Relaxed surfaces of Cs4Si2AlIn3P8 (P222)

Miller indices refer to the conventional cell with roughly a = 5.9 Å, b = 6.0 Å, c = 14.5 Å. A slab's termination, or an adsorbate's site, needn't be the most stable one. Unless it was free, the lattice is the bulk crystal's, which may come from another functional.

A (113) slab (4 Al, 16 Cs, 12 In, 32 P and 8 Si atoms), relaxed in r2SCAN+rVV10 with the first 36 atoms held:
72
Lattice="8.595 0 0 3.9442 19.0676 0 0 0 27.4613" pbc="T T F"
Si 8.595 5.178 11.356
Al 6.27 14.712 11.356
In 10.567 14.712 11.356
P 8.648 2.935 11.785
P 6.069 12.404 12.019
P 8.312 15.809 12.013
Cs 8.534 9.324 12.099
Cs 6.104 18.72 12.118
Cs 10.615 18.721 12.117
P 4.362 2.508 12.25
P 10.886 12.27 12.166
P 1.833 6.181 12.28
P 6.762 6.186 12.276
Cs 4.241 9.18 12.256
P 4.227 15.462 12.392
In 2.208 3.727 12.939
In 6.505 3.727 12.939
Si 4.18 13.26 12.939
Si 4.415 2.275 14.522
In 6.387 11.809 14.522
Al 10.685 11.809 14.522
P 4.469 0.031 14.951
P 10.484 9.501 15.185
P 4.132 12.906 15.18
Cs 4.354 6.421 15.265
P 6.706 9.367 15.332
Cs 6.436 15.818 15.283
Cs 10.519 15.817 15.284
P 2.582 3.282 15.442
P 6.249 3.278 15.446
Cs 8.656 6.276 15.422
P 4.126 18.672 15.416
P 8.643 12.558 15.558
In 2.325 0.823 16.105
In 6.623 0.823 16.105
Si 8.595 10.357 16.105
P 4.274 6.107 8.431
P 12.329 18.865 8.448
In 5.643 17.337 8.526
Al 10.484 17.489 8.522
Si 4.25 8.326 8.658
Cs 2.182 2.734 8.923
P 10.215 15.215 8.861
Cs 6.281 2.796 9.021
Cs 8.49 11.901 9.029
Cs 4.142 12.137 9.005
P 6.444 15.03 8.998
P 8.26 18.239 8.978
P 8.566 5.429 9.111
P 2.306 9.174 9.061
P 6.173 9.204 9.084
In 2.095 6.715 9.709
In 6.454 6.739 9.707
Si 8.308 16.096 9.729
In 2.206 8.87 17.74
Al 6.561 8.862 17.72
Si 4.134 18.442 17.748
P 6.443 6.563 18.3
P 8.567 10.018 18.329
Cs 8.777 3.687 18.435
Cs 6.31 12.701 18.395
P 4.139 16.258 18.395
Cs 4.489 3.486 18.546
P 2.559 6.444 18.455
Cs 10.795 12.744 18.457
P 2.038 0.383 18.621
P 6.938 0.39 18.618
Si 4.499 7.355 18.75
P 4.509 9.558 18.841
In 6.561 17.057 19.063
In 10.315 17.064 19.067
P 8.444 15.504 19.212

A (001) slab (1 Al, 4 Cs, 3 In, 8 P and 2 Si atoms), relaxed in r2SCAN+rVV10 with the first 6 atoms held:
18
Lattice="5.9938 0 0 0 6.1603 0 0 0 30.4328" pbc="T T F"
P 4.718 1.316 13.111
P 1.276 4.844 13.111
Cs 1.573 1.616 15.305
Cs 4.42 4.544 15.305
P 4.605 1.285 17.521
P 1.388 4.876 17.521
Cs 4.244 1.812 8.661
P 1.271 1.301 10.379
P 4.748 4.855 10.363
Si 0.003 0.001 11.748
In 0.05 3.085 11.742
In 2.999 6.103 11.736
Si 0.011 0.014 18.775
Al 3.003 0.036 18.783
In 5.928 3.078 18.782
P 1.388 1.293 20.033
P 4.626 4.909 20.05
Cs 1.68 4.389 21.802

A (133) slab (6 Al, 24 Cs, 18 In, 48 P and 12 Si atoms), relaxed in r2SCAN+rVV10 with the first 47 atoms held:
108
Lattice="15.3438 0 0 2.4733 18.8456 0 0 0 27.6673" pbc="T T F"
Cs 7.869 1.699 11.779
Cs 16.697 11.276 11.79
Cs 15.399 1.668 11.878
P 3.241 8.211 12.039
Cs 9.044 11.224 11.957
P 12.239 17.295 12.01
P 5.74 4.6 12.054
P 14.534 14.344 12.138
Si 3.962 3.185 12.3
In 11.634 3.185 12.3
Al 12.87 12.608 12.3
In 3.962 6.045 13.197
In 5.199 15.467 13.197
Si 12.87 15.467 13.197
P 2.184 4.206 13.309
P 13.502 10.571 13.421
P 11.207 13.941 13.424
P 4.683 1.443 13.59
Cs 7.869 7.418 13.573
Cs 16.697 16.995 13.584
Cs 15.399 7.387 13.673
P 9.766 4.168 13.804
P 5.74 10.319 13.848
P 3.241 13.93 13.834
Cs 9.044 16.943 13.751
P 12.06 1.218 13.933
Si 3.962 8.904 14.094
In 11.634 8.904 14.094
Al 12.87 18.327 14.094
In 2.725 2.341 14.991
Si 10.397 2.341 14.991
In 3.962 11.763 14.991
P 2.184 9.925 15.104
P 8.734 0.814 15.218
P 13.502 16.289 15.215
Cs 14.223 3.868 15.379
P 4.683 7.162 15.385
Cs 7.869 13.137 15.368
Cs 6.571 3.816 15.546
Cs 15.399 13.106 15.467
P 0.768 0.803 15.628
P 9.766 9.887 15.599
P 5.74 16.037 15.643
P 12.06 6.936 15.727
Al 10.397 5.2 15.888
Si 3.962 14.623 15.888
In 11.634 14.623 15.888
Cs 1.333 0.234 8.093
P 5.099 15.671 8.129
Cs 10.51 9.451 8.226
P 8.156 12.15 8.276
P 14.503 3.013 8.662
P 12.802 6.639 9.003
In 6.248 13.633 8.983
Si 6.723 10.752 9.082
Al 12.852 1.524 9.255
In 5.419 3.771 9.452
P 15.937 18.133 9.529
P 4.727 11.564 9.574
P 11.188 3.092 9.782
Si 13.135 4.39 9.759
Cs 10.498 14.638 9.773
Cs 2.216 14.731 9.842
Cs 1.402 5.543 9.892
P 7.166 8.818 9.929
Cs 8.851 5.713 10.076
Si 5.692 16.314 10.109
P 12.391 11.593 10.238
P 3.452 2.213 10.315
P 14.151 8.057 10.266
P 7.769 17.01 10.577
In 14.301 16.79 10.735
Al 12.526 6.718 11.346
In 5.228 9.706 11.349
Si 12.77 9.707 11.325
P 7.105 14.988 11.409
P 4.23 17.286 11.55
In 3.762 0.037 11.702
P 10.907 8.318 11.77
P 13.613 4.773 11.999
In 2.575 7.809 16.59
Si 10.357 8.037 16.802
In 4.041 17.537 16.795
P 2.248 15.693 16.902
P 10.999 3.184 16.997
P 8.748 6.476 17.021
Cs 14.151 9.651 17.192
P 4.595 12.872 17.175
Cs 7.914 18.815 17.159
Cs 13.068 0.03 17.432
P 3.324 2.939 17.413
Cs 6.593 9.583 17.394
P 9.785 15.547 17.402
P 12.13 12.682 17.599
Al 10.467 10.889 17.654
Si 1.498 1.555 17.759
In 9.008 1.612 17.834
P 16.16 6.908 17.966
In 1.539 4.578 18.116
Si 10.205 13.571 18.189
P 15.26 2.775 18.743
In 2.544 13.736 18.697
P 11.033 8.854 18.782
P 8.767 12.109 18.798
P 4.682 18.647 18.943
Cs 12.961 5.517 19.073
Cs 6.635 15.089 19.128
In 9.158 7.114 19.608

A (124) slab (5 Al, 20 Cs, 15 In, 40 P and 10 Si atoms), relaxed in r2SCAN+rVV10 with the first 33 atoms held:
90
Lattice="13.4778 0 0 -5.6314 17.8204 0 0 0 27.2548" pbc="T T F"
P 12.699 1.201 11.714
P 3.463 9.793 11.941
Cs 6.008 12.575 11.979
Cs 2.155 3.651 12.14
P 4.638 6.412 12.202
P 8.68 14.941 12.511
Si 2.816 7.712 12.572
In 9.555 7.712 12.572
P 7.499 9.292 12.584
Si 0 16.623 12.572
In 6.739 16.623 12.572
P 3.895 0.239 12.948
Cs 6.292 2.934 13.059
Cs -3.193 11.691 13.112
P -0.533 14.469 13.117
P 9.14 5.352 13.562
Al 0.15 6.87 13.652
In -2.666 15.78 13.652
P 1.737 17.337 13.874
P -1.868 8.109 14.101
Cs 0.677 10.89 14.139
Cs 10.302 1.966 14.3
P -0.693 4.728 14.363
In 4.224 6.028 14.733
Si 10.962 6.028 14.733
P 2.168 7.607 14.744
P 3.349 13.256 14.671
In 1.408 14.938 14.733
Si 8.147 14.938 14.733
P 6.41 16.375 15.108
Cs 0.961 1.249 15.219
Cs 4.954 10.006 15.272
P 7.613 12.784 15.277
Cs 6.68 15.964 7.925
In 6.623 11.234 8.266
P 10.587 1.244 8.532
P 0.924 3.787 8.489
P 2.058 0.28 8.642
Si 2.6 2.431 8.674
Cs 3.362 6.264 8.807
In -0.155 1.642 9.23
P 6.294 8.765 9.269
P 4.565 2.881 9.446
P 9.005 11.355 9.681
Al -2.555 10.047 9.848
Cs -2.339 14.391 9.797
Cs 7.447 5.271 9.909
P 9.948 7.951 10.059
P -0.562 11.149 10.152
In 4.13 0.526 10.334
P 9.308 1.937 10.305
Si 8.154 9.362 10.36
P 0.461 16.631 10.361
Si 10.967 0.453 10.568
In 1.093 9.463 10.735
Cs 11.661 4.719 10.815
Cs 2.09 13.471 10.91
P 4.824 16.104 10.928
P 0.981 7.053 11.413
In 2.639 17.496 11.352
Al 5.512 8.518 11.487
P 3.787 3.593 15.313
Al 8.197 5.038 15.838
In 5.432 14.132 15.817
P -3.579 15.579 16.059
Cs 8.745 8.945 16.256
Cs 4.948 0.239 16.449
P 7.447 2.908 16.47
P 6.13 6.213 16.506
In -3.719 13.139 16.65
Si 5.577 4.007 16.821
P 10.258 5.839 16.869
In -1.145 4.359 16.962
Si 2.742 13.26 16.969
Al 2.763 4.219 17.254
P 1.005 14.725 17.255
Cs -0.451 8.357 17.387
Cs 3.419 17.504 17.384
P -2.317 11.35 17.459
In -0.177 12.527 17.565
P 2.024 11.227 17.664
P 12.585 2.061 18.147
P 4.51 13.998 18.167
P 0.939 5.278 18.289
Cs 7.503 16.311 18.59
P 2.93 2.191 18.654
Si 0.906 3.099 18.693
P 4.415 3.892 18.878
Cs 3.78 7.489 18.952
In 4.427 11.488 19.025

A (112) slab (3 Al, 12 Cs, 9 In, 24 P and 6 Si atoms), relaxed in r2SCAN+rVV10 with the first 20 atoms held:
54
Lattice="8.595 0 0 -0.2355 16.4712 0 0 0 27.1537" pbc="T T F"
P 0.283 9.563 11.633
P 2.125 6.491 11.855
P 6.942 6.387 12.025
Cs 4.59 3.483 12.525
Si 0.236 7.508 12.593
Si 4.415 15.743 12.593
Cs 0.297 3.372 12.708
P 2.818 0.437 13.302
P 6.484 0.434 13.307
P 4.469 13.624 13.445
P 0.182 13.295 13.984
In 2.443 6.387 14.426
Al 6.741 6.387 14.426
Cs 2.491 10.468 14.402
Cs 6.575 10.467 14.403
In 2.325 14.623 14.426
In 6.623 14.623 14.426
P 0.188 7.59 14.86
P 4.698 7.322 15.299
P 6.54 4.25 15.52
P 6.296 8.673 8.269
P 2.401 8.496 8.427
Cs 4.511 5.384 8.701
Cs 0.144 5.794 8.853
Si 4.34 9.112 9.043
Si 0.301 1.849 9.376
P 0.092 16.09 9.527
P 2.22 2.792 9.649
P 6.956 2.758 9.629
Cs 6.535 12.631 10.216
P 4.382 15.518 10.361
In 6.738 0.435 10.649
In 2.513 0.463 10.639
Cs 2.102 12.754 10.585
Al 2.306 8.631 10.756
In 6.602 8.636 10.766
P 4.322 9.94 11.145
P 2.745 4.164 15.721
Cs 0.407 1.163 15.969
Si 4.667 5.253 16.289
Si 0.184 13.524 16.307
Cs 4.698 1.05 16.36
P 2.023 14.691 16.992
P 6.94 14.691 16.991
P 0.188 11.517 17.413
In 7.338 4.624 17.866
In 2.598 12.466 17.93
In 6.369 12.469 17.931
Al 2.479 4.611 17.99
Cs 2.301 8.293 18.021
Cs 6.752 8.363 18.135
P 4.712 5.21 18.529
P 4.485 11.013 18.481
P 0.653 4.97 19.327

A (112) slab (3 Al, 12 Cs, 9 In, 24 P and 6 Si atoms), relaxed in r2SCAN+rVV10 with the first 22 atoms held:
54
Lattice="8.595 0 0 -0.2355 16.4712 0 0 0 27.558" pbc="T T F"
Si 4.415 3.754 11.923
Cs 4.354 7.965 11.855
Si 0 11.99 11.923
Cs 0.061 7.854 12.038
P 2.582 4.919 12.632
P 6.249 4.916 12.638
P 4.469 1.634 12.775
P 0.182 1.305 13.314
Cs 2.256 14.95 13.732
Cs 6.339 14.949 13.733
In 2.325 2.633 13.756
In 6.623 2.633 13.756
In 2.208 10.869 13.756
Al 6.505 10.869 13.756
P -0.047 12.072 14.19
P 4.463 11.804 14.629
P 6.304 8.732 14.85
P 2.526 8.628 15.02
Cs 0.174 5.724 15.52
Si 0.236 1.513 15.589
Si 4.415 9.749 15.589
Cs 4.477 5.613 15.703
Cs 0.028 9.992 8.277
Si 0.091 6.291 8.713
P 0.109 4.05 8.88
P 6.748 7.212 8.944
P 2.011 7.244 8.959
P 4.398 3.551 9.68
Cs 6.625 0.923 9.98
In 2.282 4.949 9.994
In 6.528 4.925 10.004
Cs 2.092 1.002 10.056
P 3.999 14.494 10.107
In 5.848 12.967 10.519
Al 2.153 13.171 10.474
P -0.076 13.937 10.735
P 1.91 10.998 11.208
P 6.717 10.823 11.366
P 2.095 2.615 16.31
P 6.972 2.621 16.313
P 0.01 15.947 16.659
In 2.671 0.345 17.164
In 6.417 0.361 17.181
Cs 2.133 12.534 17.396
Al 2.36 8.672 17.458
In 6.619 8.667 17.483
Cs 6.645 12.546 17.464
P 4.315 15.346 17.679
P 4.38 9.911 17.822
P 2.249 6.543 18.43
P 0.319 9.613 18.404
P 6.979 6.447 18.623
Si 0.313 7.418 18.716
Cs 0.358 3.757 19.287

A (122) slab (5 Al, 20 Cs, 15 In, 40 P and 10 Si atoms), relaxed in r2SCAN+rVV10 with the first 40 atoms held:
90
Lattice="13.4778 0 0 -2.8157 15.0832 0 0 0 30.6087" pbc="T T F"
P 5.098 0.658 12.598
In 2.966 2.068 12.736
Al 8.297 9.61 12.736
P 6.279 10.925 12.811
P 3.809 8.129 13.084
Cs 0.961 5.668 13.295
Cs -0.377 13.078 13.389
P 10.315 10.629 13.571
Si 0.3 1.57 14.012
In 7.039 1.57 14.012
P 12.042 3.055 13.96
P 7.454 7.76 14.03
In -1.107 9.112 14.012
Si 5.631 9.112 14.012
P 6.165 15.025 14.435
Cs 3.493 12.605 14.603
Cs 4.971 5.096 14.761
P 2.037 2.628 15.055
P 10.429 14.746 15.151
In 11.113 1.073 15.288
Al 2.966 8.614 15.288
P 0.948 9.93 15.364
P 11.956 7.134 15.636
Cs 9.108 4.673 15.847
Cs 7.77 12.083 15.942
P 4.984 9.634 16.123
P 6.71 2.059 16.513
In 1.708 0.575 16.565
Si 8.447 0.575 16.565
P 2.123 6.765 16.583
Si 0.3 8.117 16.565
In 7.039 8.117 16.565
P 0.834 14.03 16.987
Cs -1.838 11.61 17.155
Cs -0.36 4.101 17.314
P 10.184 1.633 17.607
P 5.098 13.751 17.703
In 5.782 0.078 17.841
Al 11.113 7.619 17.841
P 9.095 8.934 17.916
Cs 11.458 7.758 8.386
In 4.031 3.587 8.821
P 9.218 5.025 8.807
P 6.116 1.969 9.316
Si 10.965 3.849 9.264
Cs 0.441 14.574 9.501
P 10.577 1.714 9.781
P -0.626 4.648 9.927
In 8.339 2.998 10.1
P -1.61 11.723 10.144
P 9.082 9.188 10.578
Cs 6.406 6.705 10.655
P 2.304 11.712 10.728
Al 0.286 10.608 10.771
Cs 4.997 14.166 10.806
Si 5.614 2.587 11.423
In 12.407 2.601 11.413
P 3.882 4.047 11.424
Si 10.947 10.098 11.389
P -0.696 8.644 11.56
In 3.932 10.245 11.748
Cs 9.067 13.459 11.678
P 0.843 0.95 11.901
Cs 10.283 6.091 12.329
P 7.394 3.585 12.45
P 6.683 6.099 18.101
Cs 3.81 3.607 18.206
P -0.351 8.645 18.658
Cs 2.176 11.218 18.8
In 7.265 14.546 18.887
P 1.335 1.066 19.042
P 10.354 5.772 19.107
Si 8.514 7.057 19.097
In 1.737 7.161 19.127
Si 0.265 14.62 19.214
Cs 6.217 10.541 19.674
Cs 7.739 3.045 19.918
In 10.801 14.122 19.953
P 4.885 0.484 20.139
P 8.642 13.002 20.12
Al 5.824 6.689 20.26
P -0.543 12.937 20.447
P 3.795 8.018 20.525
P 1.416 5.165 20.683
Cs 10.747 10.134 21.06
Si 3.357 5.961 21.18
P 7.831 7.609 21.16
P 5.125 4.806 21.542
In 10.005 6.08 21.752
Cs 2.666 2.177 22.221

A (123) slab (5 Al, 20 Cs, 15 In, 40 P and 10 Si atoms), relaxed in r2SCAN+rVV10 with the first 35 atoms held:
90
Lattice="13.4778 0 0 2.5153 16.2797 0 0 0 27.1981" pbc="T T F"
P 7.153 12.176 11.609
P 10.014 15.081 11.605
Cs 10.285 1.249 11.81
In 10.812 5.374 11.803
P 1.737 6.946 11.816
Si 5.331 13.514 11.803
In 12.07 13.514 11.803
Cs 4.67 9.43 11.914
Cs 0.677 0.591 12.934
Cs 8.807 8.842 12.92
In 1.408 4.682 12.986
Si 8.147 4.682 12.986
Al 2.666 12.822 12.986
P 3.349 3.007 13.148
P 11.656 11.306 13.097
P 6.41 6.156 13.167
P 14.126 14.109 13.266
P 7.613 2.619 13.811
P 1.822 10.793 13.974
P 4.683 13.698 13.97
In 5.481 3.991 14.168
P 9.883 5.563 14.181
In 6.739 12.131 14.168
Si 13.478 12.131 14.168
Cs 7.469 16.145 14.175
Cs 12.817 8.047 14.278
Cs 3.476 7.459 15.285
Cs 11.339 15.488 15.299
Si 2.816 3.299 15.35
In 9.555 3.299 15.35
Al 10.812 11.439 15.35
P 11.496 1.624 15.513
P 1.079 4.773 15.532
P 6.325 9.923 15.462
P 8.794 12.726 15.631
In 12.112 7.647 8.09
Cs 11.073 3.35 8.18
Cs 5.922 11.65 8.205
P 14.013 5.844 8.425
P 3.607 8.899 8.382
P 8.811 13.996 8.408
P 8.994 0.437 8.488
Si 5.351 7.671 8.642
Al 13.402 15.473 8.814
P 4.962 5.486 8.863
P 12.902 0.287 8.957
P 12.452 13.397 9.286
Cs 2.156 2.684 9.354
In 2.744 6.715 9.421
P 7.257 8.343 9.404
Si 10.628 14.851 9.353
Cs 10.01 10.755 9.557
In 3.524 14.917 9.716
Cs 6.209 1.899 10.225
Cs 14.272 10.275 10.428
In 6.806 6.098 10.579
Si 13.457 6.141 10.585
Al 8.049 14.135 10.593
P 5.896 15.419 10.72
P 8.696 4.381 10.808
P 11.683 7.54 10.759
P 3.499 12.638 10.765
P 12.967 4.035 11.374
P 2.264 1.296 16.299
P 12.817 12.34 16.313
P 10.039 9.443 16.386
In 13.539 2.709 16.601
P 4.573 4.128 16.553
Si 8.184 10.714 16.55
In 14.877 10.784 16.562
Cs 7.374 6.582 16.737
Cs 15.376 14.838 16.833
In 4.459 1.806 17.518
Cs 11.632 6.157 17.638
Cs 5.914 14.027 17.641
Al 5.473 10.14 17.7
Si 10.896 1.882 17.803
P 14.507 8.586 17.826
P 9.171 3.423 17.879
P 3.421 11.404 18.11
P 5.848 0.106 18.498
In 7.995 1.266 18.485
Si 2.983 9.274 18.463
P 4.752 8.093 18.683
P 7.498 10.951 18.675
P 12.639 16.258 18.668
P 12.601 2.804 18.91
Cs 10.45 13.382 18.936
Cs 2.276 5.379 19.002
In 9.439 9.182 19.053

A (121) slab (4 Al, 16 Cs, 12 In, 32 P and 8 Si atoms), relaxed in r2SCAN+rVV10 with the first 27 atoms held:
72
Lattice="13.4778 0 0 5.331 14.3174 0 0 0 28.0328" pbc="T T F"
P 3.895 6.251 12.546
P 6.279 13.266 12.701
Cs 7.77 1.171 12.886
Si 5.631 4.8 12.861
In 12.37 4.8 12.861
Al 8.297 11.958 12.861
Cs 10.302 8.403 12.97
P 17.287 10.564 13.468
P 10.315 13.11 13.501
P 14.312 3.272 13.568
P 7.368 6.026 13.699
Cs 14.439 8.18 14.114
Cs 11.64 0.921 14.165
In 2.966 4.538 14.206
Si 5.631 11.696 14.206
In 12.37 11.696 14.206
P 5.098 3.125 14.322
P 7.454 10.37 14.465
P 12.042 5.727 15.235
P 14.426 12.742 15.39
Cs 2.439 0.646 15.575
In 7.039 4.276 15.55
Si 13.778 4.276 15.55
Al 16.444 11.434 15.55
Cs 4.971 7.879 15.659
P 11.956 10.04 16.157
P 4.984 12.586 16.19
P 11.974 4.53 8.101
P 2.878 5.651 8.148
Cs 8.765 2.526 8.609
In 9.485 12.931 8.654
Cs 11.387 9.082 8.796
In 14.079 5.421 9.024
P 9.287 6.597 9.76
P 11.841 13.665 9.932
Si 11.131 5.344 9.996
Cs 13.091 1.638 10.1
In 4.117 5.289 10.183
P 15.832 13.489 10.26
Cs 15.656 8.808 10.416
P 9.112 11.23 10.744
Al 13.76 12.596 10.659
P 6.174 3.949 10.842
P 12.842 6.54 11.019
Cs 6.563 8.632 11.341
Cs 3.682 1.404 11.523
P 10.547 3.618 11.502
Si 10.978 12.225 11.468
In 8.467 5.116 11.592
P 12.8 10.823 11.808
In 17.429 12.393 11.752
P 2.042 5.472 16.368
P 8.869 2.694 16.538
In 11.098 4.022 16.943
Cs 9.18 7.737 16.854
P 13.251 2.654 17.042
Si 13.84 11.182 16.958
In 7.147 11.303 16.99
P 15.658 9.966 17.219
Al 11.049 11.774 17.32
P 9.103 12.951 17.742
P 6.53 5.189 17.895
Si 8.477 4.294 18.074
In 2.071 3.532 18.179
Cs 5.905 1.476 18.401
Cs 16.087 14.285 18.357
Cs 13.232 7.5 18.501
P 12.773 12.318 18.77
P 10.209 5.004 19.118
P 7.584 9.925 19.114
Si 9.286 11.229 19.126
P 11.405 10.692 19.575

A (012) slab (6 Al, 24 Cs, 18 In, 48 P and 12 Si atoms), relaxed in r2SCAN+rVV10 with the first 40 atoms held:
108
Lattice="11.9875 0 0 0 18.689 0 0 0 30.2764" pbc="T T F"
In 0 6.092 12.822
In 5.994 6.092 12.822
In 0 15.436 12.822
In 5.994 15.436 12.822
P 4.718 17.625 13.249
P 10.711 17.625 13.249
P 1.388 8.217 13.346
P 7.382 8.217 13.346
Cs 4.42 2.518 14.008
Cs 10.414 2.518 14.008
Cs 1.573 11.796 14.067
Cs 7.567 11.796 14.067
P 4.605 6.333 14.998
P 10.599 6.333 14.998
P 1.276 15.574 15.048
P 7.27 15.574 15.048
Si 0 8.122 15.138
Al 2.997 8.122 15.138
Si 5.994 8.122 15.138
Al 8.991 8.122 15.138
Si 0 17.467 15.138
In 2.997 17.467 15.138
Si 5.994 17.467 15.138
In 8.991 17.467 15.138
P 1.276 0.671 15.229
P 7.27 0.671 15.229
P 4.605 9.911 15.278
P 10.599 9.911 15.278
Cs 1.573 4.448 16.21
Cs 7.567 4.448 16.21
Cs 4.42 13.726 16.268
Cs 10.414 13.726 16.268
P 1.388 8.027 16.93
P 7.382 8.027 16.93
P 4.718 17.309 17.027
P 10.711 17.309 17.027
In 0 0.808 17.454
In 5.994 0.808 17.454
In 0 10.153 17.454
In 5.994 10.153 17.454
In 0.05 1.872 8.195
In 0.095 11.082 8.165
P 10.834 13.423 8.528
P 1.341 4.086 8.688
P 8.134 3.801 9.113
Cs 7.655 7.704 9.132
P 5.369 14.234 9.135
Cs 4.216 17.514 9.134
Cs 10.284 16.823 9.299
Cs 1.774 7.555 9.424
P 9.944 2.731 10.145
P 1.738 11.877 10.197
In 9.006 13.189 10.238
Si 11.78 4.29 10.288
Si 0.17 13.498 10.339
P 4.643 2.195 10.401
Al 3.095 3.971 10.421
P 7.018 15.161 10.403
P 4.93 5.664 10.463
P 7.41 11.262 10.536
Si 6.226 3.754 10.601
P 10.653 6.274 10.637
P 1.28 15.539 10.584
In 3.229 13.911 10.701
Si 6.118 12.974 10.809
Al 8.982 4.704 11.114
Cs 1.632 0.407 11.714
Cs 7.536 0.472 11.66
Cs 4.437 9.691 11.746
Cs 10.547 9.798 11.73
P 1.161 3.934 12.076
P 10.756 13.315 12.181
P 7.384 3.962 12.636
P 4.756 13.19 12.638
P 10.75 3.055 17.639
P 1.39 12.282 17.641
P 4.762 2.93 18.095
P 7.155 12.31 18.2
Cs 4.553 6.447 18.546
Cs 10.431 6.554 18.53
Cs 1.542 15.773 18.617
Cs 7.626 15.838 18.562
Al 2.988 11.541 19.162
Si 0.124 3.271 19.468
In 9.223 2.334 19.576
P 4.659 9.97 19.639
P 7.274 0.706 19.693
P 1.416 4.983 19.741
Si 0.233 12.49 19.676
P 10.924 10.58 19.814
P 1.024 1.083 19.874
Si 6.163 2.746 19.937
Al 9.088 12.274 19.855
P 10.637 14.05 19.876
In 3.013 3.055 20.039
Si 5.786 11.955 19.988
P 7.731 4.368 20.079
P 3.95 13.514 20.132
Cs 7.767 8.689 20.852
Cs 4.291 18.111 20.978
P 11.363 2.011 21.142
Cs 1.661 8.541 21.145
Cs 10.21 17.42 21.142
P 2.141 12.444 21.163
P 7.335 12.158 21.588
P 4.84 2.821 21.749
In 6.089 5.163 22.112
In 6.044 14.373 22.081

A (122) slab (5 Al, 20 Cs, 15 In, 40 P and 10 Si atoms), relaxed in r2SCAN+rVV10 with the first 32 atoms held:
90
Lattice="13.4778 0 0 -2.8157 15.0832 0 0 0 29.2122" pbc="T T F"
P 9.14 9.125 12.418
Cs 6.292 6.663 12.629
Cs 4.954 14.074 12.724
P 2.168 11.624 12.905
Si 5.631 2.566 13.347
In 12.37 2.566 13.347
P 3.895 4.05 13.295
In 4.224 10.107 13.347
Si 10.962 10.107 13.347
P -0.693 8.756 13.365
P 0.834 0.937 13.77
Cs 8.824 13.6 13.937
Cs 10.302 6.092 14.096
P 7.368 3.623 14.389
P 5.098 0.658 14.485
In 2.966 2.068 14.623
Al 8.297 9.61 14.623
P 6.279 10.925 14.698
P 3.809 8.129 14.971
Cs 0.961 5.668 15.182
Cs -0.377 13.078 15.276
P 10.315 10.629 15.458
P 12.042 3.055 15.847
Si 0.3 1.57 15.899
In 7.039 1.57 15.899
P 7.454 7.76 15.917
In -1.107 9.112 15.899
Si 5.631 9.112 15.899
P 6.165 15.025 16.322
Cs 3.493 12.605 16.49
Cs 4.971 5.096 16.648
P 2.037 2.628 16.942
In 1.512 11.958 7.886
P 0.613 5.377 8.191
Si 2.509 4.473 8.613
Cs 8.265 0.603 8.668
Cs 6.975 7.613 8.801
P 4.419 5.38 9.073
P 2.363 2.349 9.385
P 3.649 12.762 9.512
P 11.249 2.318 9.624
Cs 10.582 14.664 9.846
In 0.139 3.528 9.872
P 0.953 10.202 9.877
P 7.605 12.651 9.87
Cs 11.836 7.662 9.973
Al 5.572 11.61 10.042
In 4.249 3.492 10.741
Si 2.801 11.067 10.75
P 9.115 5.316 10.791
P 4.65 9.652 10.87
Si 10.857 4.045 10.967
In 9.153 11.2 11.056
P 6.239 1.947 11.256
Cs 2.166 7.069 11.344
Cs 0.902 14.557 11.31
P 10.514 1.721 11.683
In 8.281 3.252 11.984
P -0.719 4.717 12
P -1.962 11.846 12.003
Al 0.173 10.568 12.062
In 11.062 1.117 17.218
P 11.974 6.966 17.196
Al 2.877 8.505 17.2
P 10.477 14.824 17.167
P 0.828 9.845 17.501
Cs 9.142 4.601 17.762
Cs 7.462 12.187 17.905
P 4.929 9.551 18.001
In 1.942 0.555 18.351
P 6.604 2.099 18.366
Si 8.356 0.576 18.532
Si 0.267 7.863 18.505
In 7.032 8.153 18.502
P 2.151 6.724 18.569
Al 10.924 8.169 18.827
Cs -1.863 11.865 19.148
Cs -0.442 4.11 19.207
In 5.421 0.126 19.377
P 10.129 1.512 19.519
P 9.08 9.475 19.458
P 4.729 13.924 19.731
P 0.407 14.363 19.967
P 7.342 6.346 20.317
P -0.899 8.489 20.444
Cs 2.65 10.873 20.447
Cs 4.446 4.404 20.487
Si 9.102 7.547 20.548
P 11.164 6.755 20.839
In 6.843 14.682 21.391
